Relaxed structures: P4/nmm CuMnAs(001) on Pnma Ni2Si(001)

4 cells of CuMnAs(001) on 3 of Ni2Si(001), with [100] along [010]; the film is strained by −2.1% and −2.4% in the plane and +2.5% along its normal. The learned potential PET-MAD placed the film on the substrate, for up to three pairs of terminations. DFT then relaxed up to 6 Å on each side of the interface, with the rest of the substrate held and the rest of the film rigid, and the same atoms of each slab alone.

The interface (16 As, 16 Cu, 16 Mn, 48 Ni and 24 Si atoms), relaxed in r2SCAN+rVV10:
120
Lattice="3.698 0 0 0 14.7385 0 0 0 40.32" pbc="T T F"
Ni 0.923 4.707 7.219
Ni 0.923 9.62 7.219
Ni 0.923 14.533 7.219
Si 2.772 0.964 7.703
Si 2.772 5.877 7.703
Si 2.772 10.79 7.703
Ni 2.771 3.278 8.082
Ni 2.771 8.191 8.082
Ni 2.771 13.104 8.082
Ni 0.923 1.688 8.876
Ni 0.923 6.601 8.876
Ni 0.923 11.514 8.876
Si 0.924 3.917 9.302
Si 0.924 8.83 9.302
Si 0.924 13.743 9.302
Ni 2.771 0.258 9.99
Ni 2.771 5.171 9.99
Ni 2.771 10.084 9.99
Ni 2.772 2.707 10.543
Ni 2.772 7.62 10.543
Ni 2.772 12.533 10.543
Si 0.924 1.476 11.181
Si 0.924 6.389 11.181
Si 0.924 11.302 11.181
Ni 0.923 4.104 11.575
Ni 0.923 9.017 11.575
Ni 0.923 13.93 11.575
Ni 2.774 0.84 12.408
Ni 2.774 5.753 12.408
Ni 2.774 10.666 12.408
Si 2.774 3.483 12.788
Si 2.774 8.396 12.788
Si 2.774 13.309 12.788
Ni 0.925 2.246 13.434
Ni 0.925 7.159 13.434
Ni 0.925 12.072 13.434
Ni 0.925 4.702 14.042
Ni 0.925 9.615 14.042
Ni 0.925 14.528 14.042
Si 2.774 1.026 14.689
Si 2.774 5.939 14.689
Si 2.774 10.852 14.689
Ni 2.774 3.309 15.068
Ni 2.774 8.229 15.087
Ni 2.774 13.132 15.071
Ni 0.925 1.65 15.904
Ni 0.925 6.568 15.89
Ni 0.924 11.468 15.9
Si 0.926 3.916 16.297
Si 0.925 13.732 16.291
Si 0.925 8.819 16.356
Ni 2.774 0.266 16.931
Ni 2.775 5.185 16.931
Ni 2.774 10.075 16.939
Ni 2.777 2.742 17.539
Ni 2.775 7.641 17.582
Ni 2.774 12.534 17.563
Si 0.927 6.372 18.144
Si 0.928 1.532 18.187
Si 0.925 11.18 18.152
Ni 0.926 14.055 18.533
Ni 0.929 4.144 18.58
Ni 0.926 8.964 18.677
Ni 2.777 5.705 19.422
Ni 2.774 10.643 19.411
Ni 2.779 0.92 19.454
Si 2.774 13.388 19.739
Si 2.779 3.484 19.819
Si 2.777 8.392 20.067
Ni 0.922 12.17 20.217
Ni 0.928 7.048 20.282
Ni 0.931 2.291 20.356
Cu 0.94 14.667 21.032
Cu 0.929 4.702 21.17
Cu 2.802 10.284 21.764
Cu 2.78 6.464 21.867
Cu 2.783 2.518 21.958
Cu 0.953 8.661 22.004
Cu 2.795 13.361 22.065
Cu 0.952 11.722 22.454
As 2.791 4.506 23.449
As 2.795 0.733 23.526
As 2.799 8.225 23.655
Mn 0.941 2.646 23.94
Mn 0.943 6.301 23.934
As 2.799 11.786 23.938
Mn 0.947 13.787 24.124
Mn 0.95 9.941 24.274
Mn 2.795 4.517 26.003
Mn 2.796 0.858 26.062
Mn 2.796 8.178 26.147
Mn 2.796 11.898 26.331
As 0.946 2.692 26.541
As 0.947 6.34 26.546
As 0.947 13.768 26.636
As 0.947 10.016 26.704
Cu 0.947 0.834 28.342
Cu 2.796 2.676 28.342
Cu 0.947 4.519 28.342
Cu 2.796 6.361 28.342
Cu 0.947 8.203 28.342
Cu 2.796 10.045 28.342
Cu 0.947 11.888 28.342
Cu 2.796 13.73 28.342
As 2.796 0.834 30.039
As 2.796 4.519 30.039
As 2.796 8.203 30.039
As 2.796 11.888 30.039
Mn 0.947 2.676 30.525
Mn 0.947 6.361 30.525
Mn 0.947 10.045 30.525
Mn 0.947 13.73 30.525
Mn 2.796 0.834 32.584
Mn 2.796 4.519 32.584
Mn 2.796 8.203 32.584
Mn 2.796 11.888 32.584
As 0.947 2.676 33.071
As 0.947 6.361 33.071
As 0.947 10.045 33.071
As 0.947 13.73 33.071

The strained slab of P4/nmm CuMnAs(001) alone (16 As, 16 Cu and 16 Mn atoms), relaxed in r2SCAN+rVV10:
48
Lattice="3.698 0 0 0 14.7385 0 0 0 25.6" pbc="T T F"
Cu 0.934 0.894 7.316
Cu 2.783 2.736 7.316
Cu 0.934 4.579 7.316
Cu 2.783 6.421 7.316
Cu 0.934 8.263 7.316
Cu 2.783 10.105 7.316
Cu 0.934 11.948 7.316
Cu 2.783 13.79 7.316
As 2.783 0.894 8.942
As 2.783 4.578 8.942
As 2.783 8.263 8.942
As 2.783 11.948 8.942
Mn 0.934 2.736 9.378
Mn 0.934 6.421 9.378
Mn 0.934 10.105 9.378
Mn 0.934 13.79 9.378
Mn 2.785 0.892 11.447
Mn 2.785 4.577 11.447
Mn 2.785 8.261 11.447
Mn 2.785 11.946 11.447
As 0.936 2.734 11.909
As 0.936 6.419 11.909
As 0.936 10.103 11.909
As 0.936 13.788 11.909
Cu 0.937 0.891 13.648
Cu 2.786 2.734 13.648
Cu 0.937 4.576 13.648
Cu 2.786 6.418 13.648
Cu 0.937 8.261 13.648
Cu 2.786 10.103 13.648
Cu 0.937 11.945 13.648
Cu 2.786 13.787 13.648
As 2.786 0.891 15.345
As 2.786 4.576 15.345
As 2.786 8.261 15.345
As 2.786 11.945 15.345
Mn 0.937 2.734 15.831
Mn 0.937 6.418 15.831
Mn 0.937 10.103 15.831
Mn 0.937 13.787 15.831
Mn 2.786 0.891 17.89
Mn 2.786 4.576 17.89
Mn 2.786 8.261 17.89
Mn 2.786 11.945 17.89
As 0.937 2.734 18.377
As 0.937 6.418 18.377
As 0.937 10.103 18.377
As 0.937 13.787 18.377

The interface (16 As, 16 Cu, 16 Mn, 48 Ni and 24 Si atoms), relaxed in r2SCAN+rVV10:
120
Lattice="3.698 0 0 0 14.7385 0 0 0 40.32" pbc="T T F"
Ni 2.774 0.114 7.237
Ni 2.774 5.027 7.237
Ni 2.774 9.939 7.237
Ni 2.772 2.608 7.696
Ni 2.772 7.521 7.696
Ni 2.772 12.434 7.696
Si 0.924 1.34 8.011
Si 0.924 6.253 8.011
Si 0.924 11.165 8.011
Ni 0.924 4.005 8.556
Ni 0.924 8.918 8.556
Ni 0.924 13.831 8.556
Ni 2.773 0.775 9.49
Ni 2.773 5.688 9.49
Ni 2.773 10.601 9.49
Si 2.775 3.423 9.802
Si 2.775 8.336 9.802
Si 2.775 13.249 9.802
Ni 0.925 2.183 10.453
Ni 0.925 7.096 10.453
Ni 0.925 12.009 10.453
Ni 0.923 4.636 11.041
Ni 0.923 9.549 11.041
Ni 0.923 14.462 11.041
Si 2.774 0.967 11.719
Si 2.774 5.88 11.719
Si 2.774 10.793 11.719
Ni 2.773 3.257 12.083
Ni 2.773 8.17 12.083
Ni 2.773 13.083 12.083
Ni 0.925 1.616 12.913
Ni 0.925 6.529 12.913
Ni 0.925 11.442 12.913
Si 0.925 3.886 13.293
Si 0.925 8.799 13.293
Si 0.925 13.712 13.293
Ni 2.774 0.21 13.94
Ni 2.774 5.123 13.94
Ni 2.774 10.036 13.94
Ni 2.774 2.667 14.547
Ni 2.774 7.58 14.547
Ni 2.774 12.493 14.547
Si 0.924 1.335 15.164
Si 0.924 6.346 15.185
Si 0.924 11.318 15.249
Ni 0.924 4.096 15.536
Ni 0.924 9.035 15.543
Ni 0.924 13.807 15.646
Ni 2.773 0.773 16.411
Ni 2.773 5.769 16.412
Ni 2.773 10.735 16.447
Si 2.773 8.45 16.745
Si 2.773 3.501 16.755
Si 2.773 13.287 17.013
Ni 0.924 2.25 17.319
Ni 0.924 7.157 17.387
Ni 0.924 12.072 17.603
Ni 0.924 4.689 17.975
Ni 0.924 9.612 17.99
Ni 0.924 14.532 18.081
Si 2.773 1.035 18.683
Si 2.773 5.821 18.711
Si 2.772 10.894 18.772
Ni 2.773 8.066 18.969
Ni 2.772 3.358 19.061
Ni 2.772 13.184 19.505
Ni 0.924 1.847 19.71
Ni 0.924 6.487 19.862
Si 0.924 8.776 20.068
Ni 0.923 11.107 20.054
Si 0.923 4.118 20.234
Si 0.923 14.378 20.346
Cu 2.772 7.482 21.461
Cu 2.772 3.352 21.651
Cu 2.771 11.022 21.712
Cu 2.771 14.458 21.879
Cu 0.922 12.657 21.96
Cu 0.922 1.506 22.063
Cu 0.922 5.462 22.086
Cu 0.922 9.383 22.193
As 2.771 1.71 23.62
As 2.771 5.444 23.615
As 2.771 9.109 23.683
As 2.771 12.752 23.706
Mn 0.922 3.566 24.057
Mn 0.922 7.276 24.079
Mn 0.921 14.56 24.146
Mn 0.921 10.997 24.188
Mn 2.77 1.73 26.122
Mn 2.77 5.414 26.113
Mn 2.77 9.09 26.161
Mn 2.77 12.785 26.173
As 0.921 3.572 26.598
As 0.921 7.247 26.616
As 0.921 14.633 26.64
As 0.921 10.936 26.663
Cu 0.921 1.729 28.347
Cu 2.77 3.571 28.347
Cu 0.921 5.414 28.347
Cu 2.77 7.256 28.347
Cu 0.921 9.098 28.347
Cu 2.77 10.941 28.347
Cu 0.921 12.783 28.347
Cu 2.77 14.625 28.347
As 2.77 1.729 30.044
As 2.77 5.414 30.044
As 2.77 9.098 30.044
As 2.77 12.783 30.044
Mn 0.921 3.571 30.53
Mn 0.921 7.256 30.53
Mn 0.921 10.941 30.53
Mn 0.921 14.625 30.53
Mn 2.77 1.729 32.59
Mn 2.77 5.414 32.59
Mn 2.77 9.098 32.59
Mn 2.77 12.783 32.59
As 0.921 3.571 33.076
As 0.921 7.256 33.076
As 0.921 10.941 33.076
As 0.921 14.625 33.076

The interface (16 As, 16 Cu, 16 Mn, 48 Ni and 24 Si atoms), relaxed in r2SCAN+rVV10:
120
Lattice="3.698 0 0 0 14.7385 0 0 0 40.32" pbc="T T F"
Ni 0.925 1.605 7.264
Ni 0.925 6.518 7.264
Ni 0.925 11.431 7.264
Si 0.925 3.96 7.473
Si 0.925 8.873 7.473
Si 0.925 13.786 7.473
Ni 2.772 0.251 8.203
Ni 2.772 5.164 8.203
Ni 2.772 10.076 8.203
Ni 2.773 2.745 8.566
Ni 2.773 7.658 8.566
Ni 2.773 12.57 8.566
Si 0.926 1.534 9.432
Si 0.926 6.447 9.432
Si 0.926 11.36 9.432
Ni 0.924 4.099 9.773
Ni 0.924 9.011 9.773
Ni 0.924 13.924 9.773
Ni 2.775 0.856 10.605
Ni 2.775 5.769 10.605
Ni 2.775 10.681 10.605
Si 2.775 3.449 10.935
Si 2.775 8.362 10.935
Si 2.775 13.275 10.935
Ni 0.925 2.253 11.657
Ni 0.925 7.166 11.657
Ni 0.925 12.079 11.657
Ni 0.925 4.702 12.22
Ni 0.925 9.615 12.22
Ni 0.925 14.528 12.22
Si 2.774 1.026 12.866
Si 2.774 5.939 12.866
Si 2.774 10.852 12.866
Ni 2.774 3.296 13.246
Ni 2.774 8.209 13.246
Ni 2.774 13.122 13.246
Ni 0.925 1.616 14.083
Ni 0.925 6.529 14.083
Ni 0.925 11.442 14.083
Si 0.925 3.886 14.463
Si 0.925 8.799 14.463
Si 0.925 13.712 14.463
Ni 2.774 0.212 15.103
Ni 2.774 5.132 15.099
Ni 2.774 10.045 15.143
Ni 2.774 2.676 15.713
Ni 2.774 7.592 15.726
Ni 2.774 12.484 15.698
Si 0.925 1.447 16.379
Si 0.925 6.365 16.371
Si 0.925 11.3 16.424
Ni 0.925 4.085 16.74
Ni 0.925 13.882 16.724
Ni 0.925 9.021 16.769
Ni 2.774 0.846 17.559
Ni 2.774 5.736 17.556
Ni 2.774 10.735 17.656
Si 2.774 13.235 17.908
Si 2.774 3.449 17.956
Si 2.774 8.425 17.962
Ni 0.925 7.088 18.648
Ni 0.925 2.212 18.672
Ni 0.925 12.054 18.853
Ni 0.925 14.56 19.059
Ni 0.926 4.65 19.178
Ni 0.926 9.568 19.276
Si 2.775 5.87 19.819
Si 2.774 0.994 19.851
Si 2.775 10.895 19.975
Ni 2.774 8.047 20.126
Ni 2.774 13.366 20.113
Ni 2.775 3.273 20.187
Cu 0.925 7.023 21.409
Cu 0.927 11.043 21.422
Cu 0.926 14.357 21.589
Cu 0.926 3.393 21.763
Cu 2.776 1.547 22.048
Cu 2.776 5.17 21.971
Cu 2.777 9.463 21.993
Cu 2.777 12.42 22.219
As 0.927 5.313 23.542
As 0.928 8.998 23.531
As 0.927 1.537 23.586
As 0.928 12.634 23.69
Mn 2.777 7.178 23.881
Mn 2.777 3.432 24.014
Mn 2.777 14.465 24.048
Mn 2.778 10.776 24.202
Mn 0.929 5.298 26.038
Mn 0.929 8.963 26.036
Mn 0.929 1.609 26.069
Mn 0.929 12.657 26.143
As 2.778 3.454 26.541
As 2.778 7.136 26.498
As 2.778 10.802 26.627
As 2.778 14.508 26.564
Cu 2.778 1.604 28.28
Cu 0.929 3.446 28.28
Cu 2.778 5.289 28.28
Cu 0.929 7.131 28.28
Cu 2.778 8.973 28.28
Cu 0.929 10.816 28.28
Cu 2.778 12.658 28.28
Cu 0.929 14.5 28.28
As 0.929 1.604 29.976
As 0.929 5.289 29.976
As 0.929 8.973 29.976
As 0.929 12.658 29.976
Mn 2.778 3.446 30.463
Mn 2.778 7.131 30.463
Mn 2.778 10.816 30.463
Mn 2.778 14.5 30.463
Mn 0.929 1.604 32.522
Mn 0.929 5.289 32.522
Mn 0.929 8.973 32.522
Mn 0.929 12.658 32.522
As 2.778 3.446 33.008
As 2.778 7.131 33.008
As 2.778 10.816 33.008
As 2.778 14.5 33.008
